Relaxed point defects in CaO (Fm-3m)

Each is one defect in a periodic cell, named by the atoms that it adds and removes. Nearby atoms may have rearranged, and its site needn't be the most stable one. Unless it was free, the lattice is the bulk crystal's, which may come from another functional.

V in place of one Ca atom (Ca26O27V, charge -1, atomic moments summing to 2.2 μB), loosely relaxed in r2SCAN:
54
Lattice="-7.1919 0 7.1919 0 7.1919 7.1919 -7.1919 7.1919 0" pbc="T T T"
O -7.189 7.192 2.306
Ca -4.79 2.4 2.397
O -2.39 2.392 2.388
O -4.799 4.8 2.389
Ca -2.4 4.792 2.395
O -4.798 2.391 4.797
Ca -2.4 2.401 4.787
Ca -9.581 4.8 4.793
O -7.183 4.802 4.797
Ca -4.786 4.791 4.789
O -2.388 4.8 4.794
O -9.581 7.196 4.797
Ca -7.191 7.192 4.786
O -4.801 7.187 4.793
O -7.195 9.581 4.796
Ca -4.798 9.583 4.796
O -7.191 2.297 7.187
O -9.582 4.8 7.19
Ca -7.192 4.797 7.188
O -4.801 4.801 7.185
Ca -2.379 4.811 7.19
O -12.068 7.19 7.185
Ca -9.587 7.191 7.19
O -7.189 7.192 7.184
Ca -4.791 7.192 7.185
O -2.308 7.193 7.189
Ca -12.001 9.572 7.193
O -9.579 9.582 7.184
Ca -7.189 9.587 7.188
O -4.798 9.584 7.192
O -7.189 12.084 7.187
Ca -7.186 2.382 9.567
O -7.194 4.802 9.579
Ca -4.798 4.799 9.582
Ca -11.998 7.196 9.565
O -9.579 7.19 9.581
Ca -7.188 7.192 9.582
O -4.798 7.195 9.577
O -11.983 9.591 9.587
Ca -9.584 9.585 9.58
O -7.188 9.581 9.578
O -9.591 11.985 9.585
Ca -7.195 12.002 9.568
Ca -9.57 14.38 9.569
Ca -9.573 7.195 12.001
Ca -4.809 7.188 11.996
O -9.589 9.59 11.98
Ca -7.194 9.574 11.999
Ca -14.376 12.001 11.999
O -11.981 11.985 11.981
O -7.191 7.192 12.062
V -7.189 7.192 14.377
Ca -9.57 9.573 14.375
Ca -12.002 12.003 14.377

V in place of one Ca atom (Ca26O27V, atomic moments summing to 2.6 μB), relaxed in r2SCAN:
54
Lattice="-7.1919 0 7.1919 0 7.1919 7.1919 -7.1919 7.1919 0" pbc="T T T"
O -7.192 7.193 2.299
O -2.395 2.397 2.393
O -4.791 4.795 2.395
O -4.794 2.395 4.79
Ca -2.395 2.397 4.792
O -7.192 4.8 4.793
Ca -4.796 4.794 4.795
O -2.396 4.796 4.789
O -9.581 7.191 4.795
Ca -7.188 7.192 4.787
O -4.795 7.191 4.793
O -7.19 9.584 4.794
O -7.191 2.304 7.187
Ca -9.565 2.376 7.189
Ca -4.816 2.377 7.186
Ca -12.007 4.816 7.192
O -9.583 4.799 7.185
Ca -7.19 4.792 7.186
O -4.797 4.801 7.191
Ca -2.372 4.816 7.185
O -12.075 7.192 7.185
Ca -9.587 7.192 7.188
O -7.189 7.191 7.187
Ca -4.79 7.193 7.185
O -2.302 7.192 7.188
O -9.583 9.584 7.189
Ca -7.19 9.59 7.188
O -4.797 9.585 7.186
O -7.189 12.079 7.185
Ca -7.19 2.377 9.562
Ca -9.584 4.795 9.581
O -7.188 4.8 9.579
Ca -12.008 7.19 9.561
O -9.585 7.192 9.581
Ca -7.192 7.193 9.586
O -4.798 7.191 9.578
Ca -2.375 7.193 9.563
O -11.985 9.586 9.582
Ca -9.585 9.59 9.586
O -7.189 9.585 9.58
Ca -4.793 9.588 9.583
Ca -11.983 11.985 9.589
O -9.584 11.989 9.581
Ca -7.187 12.008 9.561
Ca -7.192 4.815 12.002
Ca -9.563 7.192 12.004
Ca -4.813 7.191 12.002
Ca -11.986 9.589 11.982
O -9.587 9.588 11.984
Ca -7.191 9.568 12.004
O -11.987 11.988 11.987
Ca -9.588 11.986 11.98
O -7.188 7.191 12.073
V -7.189 7.192 14.378

V in place of one Ca atom (Ca63O64V, charge +1, atomic moments summing to 1.8 μB), loosely relaxed in r2SCAN:
128
Lattice="-9.5892 0 9.5892 0 9.5892 9.5892 -9.5892 9.5892 0" pbc="T T T"
V 0 0 0
Ca -2.383 2.383 0
Ca -4.794 4.794 0
Ca -7.206 7.206 0
O -9.589 9.589 2.261
Ca -4.79 2.398 2.399
O -2.391 2.391 2.388
Ca -7.191 4.798 2.4
O -4.794 4.794 2.39
Ca -2.398 4.79 2.399
Ca -9.589 7.217 2.388
O -7.198 7.198 2.388
Ca -4.798 7.191 2.4
Ca -11.962 9.589 2.388
Ca -7.217 9.589 2.388
Ca -9.589 11.962 2.388
Ca -4.794 0 4.794
Ca -7.191 2.398 4.795
O -4.794 2.393 4.794
Ca -2.398 2.398 4.794
Ca -9.589 4.794 4.794
O -7.196 4.794 4.795
Ca -4.794 4.794 4.794
O -2.393 4.795 4.794
Ca 0 4.794 4.794
O -9.589 7.202 4.783
Ca -7.191 7.191 4.794
O -4.794 7.196 4.795
Ca -2.398 7.191 4.795
O -11.976 9.589 4.783
Ca -9.589 9.589 4.808
O -7.202 9.589 4.783
Ca -4.794 9.589 4.794
O -9.589 11.976 4.783
O -7.198 2.39 7.2
Ca -4.798 2.398 7.189
O -9.589 4.779 7.212
Ca -7.191 4.79 7.189
O -4.794 4.794 7.198
Ca -2.398 4.798 7.189
O -11.986 7.192 7.196
Ca -9.589 7.194 7.185
O -7.192 7.192 7.196
Ca -4.79 7.191 7.189
O -2.39 7.198 7.2
O -14.4 9.589 7.212
Ca -11.985 9.589 7.186
O -9.589 9.589 7.191
Ca -7.193 9.589 7.186
O -4.779 9.589 7.212
O -11.986 11.986 7.196
Ca -9.589 11.985 7.186
O -7.192 11.986 7.196
O -9.589 14.4 7.212
O -9.589 2.105 9.589
Ca -7.206 2.383 9.589
O -11.966 4.776 9.589
Ca -9.589 4.828 9.589
O -7.212 4.776 9.589
Ca -4.794 4.794 9.589
O -14.403 7.211 9.589
Ca -11.989 7.19 9.589
O -9.59 7.18 9.589
Ca -7.19 7.191 9.589
O -4.776 7.211 9.589
Ca -2.383 7.206 9.589
O -17.071 9.589 9.589
Ca -14.35 9.589 9.589
O -11.997 9.589 9.589
Ca -9.589 9.589 9.589
O -7.181 9.59 9.589
Ca -4.828 9.589 9.589
O -2.106 9.589 9.589
O -14.402 11.967 9.589
Ca -11.988 11.988 9.589
O -9.589 11.997 9.589
Ca -7.19 11.988 9.589
O -4.776 11.967 9.589
Ca -9.589 14.35 9.589
O -11.967 14.402 9.589
O -7.211 14.402 9.589
O -9.589 17.071 9.589
O -9.589 4.779 11.966
O -11.986 7.192 11.982
Ca -9.589 7.194 11.993
O -7.192 7.192 11.982
O -14.4 9.589 11.966
Ca -11.985 9.589 11.993
O -9.589 9.589 11.986
Ca -7.193 9.589 11.992
O -4.779 9.589 11.966
O -16.788 11.98 11.977
Ca -14.387 11.987 11.989
O -11.986 11.986 11.982
Ca -9.589 11.985 11.993
O -7.192 11.986 11.982
Ca -16.781 14.379 11.989
O -14.384 14.384 11.979
Ca -11.987 14.388 11.989
O -9.589 14.399 11.966
Ca -14.379 16.781 11.989
O -11.98 16.788 11.977
O -9.589 7.202 14.395
O -11.976 9.589 14.395
Ca -9.589 9.589 14.37
O -7.202 9.589 14.395
Ca -16.78 11.987 14.383
O -14.384 11.982 14.384
Ca -11.988 11.988 14.384
O -9.589 11.976 14.396
O -16.785 14.384 14.384
Ca -14.384 14.384 14.383
O -11.982 14.384 14.384
Ca -16.78 16.78 14.384
O -14.384 16.785 14.384
Ca -11.987 16.78 14.383
Ca -9.589 7.217 16.79
Ca -11.962 9.589 16.79
Ca -7.217 9.589 16.79
Ca -14.38 11.987 16.779
O -11.98 11.98 16.79
Ca -9.589 11.962 16.79
Ca -16.781 14.387 16.779
O -14.384 14.384 16.788
Ca -11.987 14.38 16.779
O -16.787 16.787 16.79
Ca -14.387 16.781 16.779
O -9.589 9.589 16.916

V in place of one Ca atom (Ca63O64V, charge +2, atomic moments summing to 1 μB), relaxed in r2SCAN:
128
Lattice="-9.5892 0 9.5892 0 9.5892 9.5892 -9.5892 9.5892 0" pbc="T T T"
V 0 0 0.002
Ca -4.794 4.795 0
O -9.59 9.589 2.106
Ca -2.389 0 2.389
Ca -4.795 2.4 2.403
O -2.381 2.388 2.381
Ca -7.189 4.798 2.4
O -4.795 4.795 2.388
Ca -2.4 4.792 2.4
Ca -9.589 7.209 2.409
O -7.207 7.201 2.381
Ca -4.794 7.189 2.403
Ca -7.2 9.589 2.388
Ca -9.589 11.97 2.409
Ca -4.795 0 4.795
Ca -7.186 2.4 4.794
O -4.794 2.391 4.795
Ca -2.403 2.4 4.795
Ca -9.589 4.794 4.794
O -7.201 4.795 4.795
Ca -4.795 4.794 4.795
O -2.388 4.795 4.795
Ca 0 4.795 4.794
O -9.589 7.212 4.775
Ca -7.186 7.189 4.795
O -4.795 7.198 4.795
Ca -2.403 7.189 4.794
O -11.966 9.59 4.779
Ca -9.589 9.589 4.841
O -7.213 9.589 4.778
Ca -4.794 9.589 4.794
O -9.589 11.966 4.775
Ca -7.201 0 7.201
O -7.207 2.387 7.207
Ca -4.794 2.4 7.186
O -9.589 4.766 7.222
Ca -7.189 4.791 7.19
O -4.795 4.795 7.201
Ca -2.4 4.798 7.189
O -11.982 7.193 7.196
Ca -9.589 7.195 7.186
O -7.196 7.193 7.196
Ca -4.795 7.189 7.186
O -2.382 7.201 7.207
O -14.399 9.589 7.213
Ca -11.988 9.589 7.19
O -9.589 9.589 7.182
Ca -7.19 9.589 7.19
O -4.779 9.589 7.212
Ca -2.388 9.589 7.2
O -11.982 11.985 7.196
Ca -9.589 11.983 7.186
O -7.196 11.984 7.196
O -9.589 14.412 7.222
O -9.589 1.916 9.588
O -11.956 4.766 9.59
O -7.223 4.766 9.589
Ca -4.795 4.794 9.589
Ca -9.589 4.89 9.589
Ca -16.769 7.209 9.589
O -14.403 7.212 9.589
Ca -11.992 7.195 9.589
O -9.589 7.19 9.589
Ca -7.186 7.195 9.589
O -4.776 7.212 9.589
Ca -2.41 7.209 9.589
O -17.07 9.589 9.589
Ca -14.337 9.589 9.589
O -11.996 9.589 9.589
Ca -9.589 9.589 9.589
O -7.183 9.589 9.59
Ca -4.841 9.589 9.589
O -2.108 9.589 9.59
Ca -16.769 11.969 9.589
O -14.403 11.967 9.589
Ca -11.992 11.983 9.589
O -9.589 11.989 9.589
Ca -7.186 11.983 9.589
O -4.776 11.967 9.59
Ca -2.41 11.969 9.589
Ca -9.589 14.288 9.589
O -11.956 14.413 9.589
O -7.222 14.412 9.589
O -9.589 17.262 9.589
O -9.59 4.766 11.956
O -11.982 7.194 11.982
Ca -9.589 7.195 11.993
O -7.196 7.193 11.982
O -14.4 9.589 11.966
Ca -11.988 9.589 11.989
O -9.589 9.589 11.995
Ca -7.19 9.589 11.989
O -4.779 9.59 11.965
O -16.797 11.977 11.971
Ca -14.383 11.989 11.992
O -11.982 11.985 11.982
Ca -9.589 11.983 11.993
O -7.196 11.985 11.982
Ca -16.779 14.381 11.989
O -14.384 14.384 11.977
Ca -11.989 14.387 11.989
O -9.589 14.413 11.955
Ca -14.384 16.778 11.992
O -11.971 16.791 11.971
Ca -9.589 9.589 14.339
O -9.589 7.212 14.403
O -11.966 9.589 14.4
O -7.212 9.589 14.399
Ca -16.775 11.99 14.384
O -14.384 11.98 14.384
Ca -11.992 11.989 14.383
O -9.589 11.967 14.403
O -16.79 14.384 14.384
Ca -14.384 14.384 14.383
O -11.977 14.384 14.384
Ca -16.775 16.778 14.383
O -14.384 16.787 14.384
Ca -11.992 16.778 14.384
Ca -9.589 7.209 16.769
Ca -14.384 11.99 16.775
O -11.971 11.977 16.797
Ca -9.589 11.969 16.769
Ca -16.779 14.387 16.779
O -14.384 14.384 16.79
Ca -11.989 14.381 16.779
O -16.797 16.79 16.797
Ca -14.383 16.778 16.775
O -9.589 9.589 17.066

V in place of one Ca atom (Ca26O27V, charge +3), relaxed in HSE06:
54
Lattice="-7.1919 0 7.1919 0 7.1919 7.1919 -7.1919 7.1919 0" pbc="T T T"
O -7.188 7.191 1.926
Ca -2.398 0.001 2.397
Ca -4.786 2.405 2.402
O -2.376 2.377 2.373
O -4.814 4.814 2.372
Ca -2.404 4.787 2.398
O -4.812 2.376 4.811
Ca -2.402 2.406 4.783
O -7.188 4.806 4.803
Ca -4.783 4.785 4.782
O -2.374 4.815 4.808
O -9.577 7.193 4.802
Ca -7.192 7.192 4.847
O -4.806 7.19 4.8
O -7.19 9.577 4.798
V -7.191 0.002 7.192
O -7.187 1.933 7.185
Ca -4.789 2.4 7.188
O -9.578 4.803 7.184
O -4.805 4.808 7.187
Ca -2.397 4.791 7.184
Ca -7.191 4.852 7.19
O -12.446 7.194 7.186
Ca -9.53 7.19 7.188
O -7.189 7.192 7.188
Ca -4.85 7.193 7.186
O -1.931 7.189 7.187
Ca -7.189 9.534 7.185
O -9.574 9.575 7.189
O -4.802 9.58 7.188
O -7.192 12.447 7.189
Ca -7.188 7.192 9.533
Ca -7.192 2.401 9.586
O -7.19 4.805 9.575
Ca -11.979 7.191 9.586
O -9.575 7.193 9.573
O -4.801 7.191 9.571
O -12.007 9.568 9.564
Ca -9.597 9.599 9.595
O -7.191 9.578 9.571
Ca -11.977 11.978 9.593
O -9.567 12.008 9.561
Ca -7.19 11.983 9.589
Ca -7.188 4.795 11.984
Ca -9.589 7.193 11.981
Ca -4.794 7.19 11.979
Ca -11.976 9.596 11.974
O -9.567 9.57 12.004
Ca -7.19 9.589 11.977
O -12.003 12.005 12.003
Ca -9.593 11.979 11.97
O -7.191 7.192 12.436
Ca -9.59 9.59 14.38
Ca -11.984 11.986 14.379

V in place of one Ca atom (Ca26O27V, charge +2, atomic moments summing to 1 μB), loosely relaxed in HSE06:
54
Lattice="-7.1919 0 7.1919 0 7.1919 7.1919 -7.1919 7.1919 0" pbc="T T T"
O -7.188 7.193 2.097
Ca -4.785 2.402 2.398
O -2.378 2.389 2.375
Ca -7.192 4.812 2.405
O -4.812 4.802 2.377
Ca -2.406 4.787 2.397
Ca -7.19 9.574 2.404
O -4.807 2.392 4.806
Ca -2.399 2.401 4.784
O -7.191 4.796 4.808
Ca -4.787 4.793 4.786
O -2.378 4.801 4.805
O -9.573 7.191 4.807
Ca -7.192 7.19 4.8
O -4.81 7.195 4.801
Ca -2.391 7.192 4.8
O -7.187 9.585 4.807
V -7.191 0 7.19
O -7.188 1.9 7.186
Ca -11.97 4.812 7.188
O -9.567 4.796 7.187
O -4.812 4.797 7.189
Ca -2.407 4.813 7.186
Ca -7.188 4.871 7.187
O -12.28 7.191 7.185
Ca -9.577 7.193 7.19
O -7.19 7.192 7.187
Ca -4.804 7.19 7.184
O -2.099 7.192 7.19
Ca -7.191 9.513 7.188
Ca -11.972 9.57 7.188
O -9.567 9.586 7.186
O -4.812 9.587 7.188
Ca -2.41 9.572 7.186
O -7.191 12.483 7.187
O -7.194 4.798 9.567
Ca -11.986 7.192 9.574
O -9.57 7.189 9.573
Ca -7.187 7.194 9.577
O -4.806 7.193 9.567
Ca -2.389 7.191 9.58
O -12.001 9.582 9.57
Ca -9.592 9.591 9.588
O -7.188 9.588 9.567
Ca -11.981 11.983 9.591
O -9.573 11.992 9.568
Ca -7.19 4.811 11.971
Ca -4.8 7.193 11.986
Ca -11.974 9.596 11.978
O -9.568 9.582 11.997
Ca -7.188 9.57 11.97
O -12.002 11.995 11.999
Ca -9.595 11.981 11.976
O -7.191 7.191 12.268

V in place of one Ca atom (Ca26O27V, atomic moments summing to 2.6 μB), relaxed in HSE06:
54
Lattice="-7.1919 0 7.1919 0 7.1919 7.1919 -7.1919 7.1919 0" pbc="T T T"
O -7.19 7.192 2.309
Ca -4.791 2.398 2.393
O -2.393 2.396 2.391
O -4.794 4.796 2.391
O -4.794 2.395 4.791
Ca -2.396 2.398 4.789
O -7.19 4.799 4.794
Ca -4.791 4.793 4.789
O -2.393 4.796 4.791
O -9.582 7.192 4.795
Ca -7.189 7.192 4.789
O -4.797 7.192 4.794
O -7.19 9.584 4.795
O -7.19 2.313 7.188
Ca -4.814 2.376 7.186
O -9.582 4.799 7.186
Ca -7.189 4.793 7.187
O -4.797 4.799 7.187
Ca -2.374 4.816 7.186
O -12.068 7.192 7.187
Ca -9.588 7.192 7.187
O -7.19 7.192 7.187
Ca -4.791 7.192 7.187
O -2.311 7.192 7.188
O -9.583 9.584 7.187
Ca -7.19 9.59 7.187
O -4.798 9.584 7.186
O -7.19 12.07 7.187
Ca -7.19 2.375 9.563
Ca -9.588 4.793 9.585
O -7.189 4.799 9.58
Ca -12.006 7.192 9.563
O -9.583 7.192 9.58
Ca -7.19 7.192 9.587
O -4.797 7.192 9.579
Ca -2.374 7.192 9.563
O -11.986 9.587 9.582
Ca -9.589 9.591 9.586
O -7.19 9.585 9.58
Ca -11.982 11.985 9.586
O -9.585 11.988 9.582
Ca -7.189 12.008 9.563
Ca -7.19 4.816 12.003
Ca -9.565 7.192 12.004
Ca -4.813 7.192 12.003
Ca -11.983 9.59 11.98
O -9.585 9.587 11.984
Ca -7.189 9.567 12.004
O -11.986 11.988 11.984
Ca -9.588 11.985 11.98
O -7.189 7.192 12.066
V -7.19 7.192 14.38
Ca -9.566 9.567 14.379
Ca -12.006 12.008 14.379

V in place of one Ca atom (Ca26O27V, charge -1, atomic moments summing to 2.2 μB), relaxed in HSE06:
54
Lattice="-7.1919 0 7.1919 0 7.1919 7.1919 -7.1919 7.1919 0" pbc="T T T"
O -7.191 7.192 2.312
O -2.395 2.398 2.393
O -4.792 4.794 2.392
Ca -4.811 0.002 4.811
Ca -7.187 2.377 4.81
O -4.791 2.398 4.79
O -7.19 4.8 4.794
Ca -4.794 4.797 4.791
O -2.397 4.793 4.791
O -9.582 7.192 4.792
Ca -7.189 7.192 4.788
O -4.796 7.192 4.794
Ca -9.586 9.587 4.792
O -7.19 9.583 4.795
O -7.191 2.31 7.187
Ca -4.814 2.375 7.186
Ca -12.005 4.815 7.188
O -9.583 4.798 7.187
Ca -7.19 4.796 7.187
O -4.797 4.799 7.188
Ca -2.374 4.816 7.186
O -12.066 7.19 7.187
Ca -9.59 7.192 7.186
O -7.19 7.192 7.187
Ca -4.79 7.192 7.188
O -2.313 7.193 7.187
O -9.582 9.585 7.189
Ca -7.19 9.587 7.187
O -4.797 9.585 7.186
O -7.188 12.073 7.187
Ca -7.191 2.377 9.564
Ca -9.585 4.798 9.584
O -7.187 4.8 9.579
Ca -4.79 4.794 9.585
Ca -12.004 7.191 9.565
O -9.583 7.194 9.58
Ca -7.19 7.192 9.587
O -4.798 7.189 9.581
Ca -2.376 7.192 9.564
O -11.986 9.588 9.581
Ca -9.589 9.589 9.586
O -7.192 9.584 9.579
Ca -4.794 9.586 9.583
O -9.585 11.987 9.582
Ca -7.188 12.007 9.564
Ca -7.193 4.815 12.002
Ca -9.567 7.189 12.001
Ca -11.983 9.588 11.98
O -9.584 9.587 11.984
O -11.988 11.988 11.984
Ca -9.589 11.987 11.981
O -7.189 7.191 12.062
V -7.19 7.192 14.38
Ca -9.567 9.568 14.381
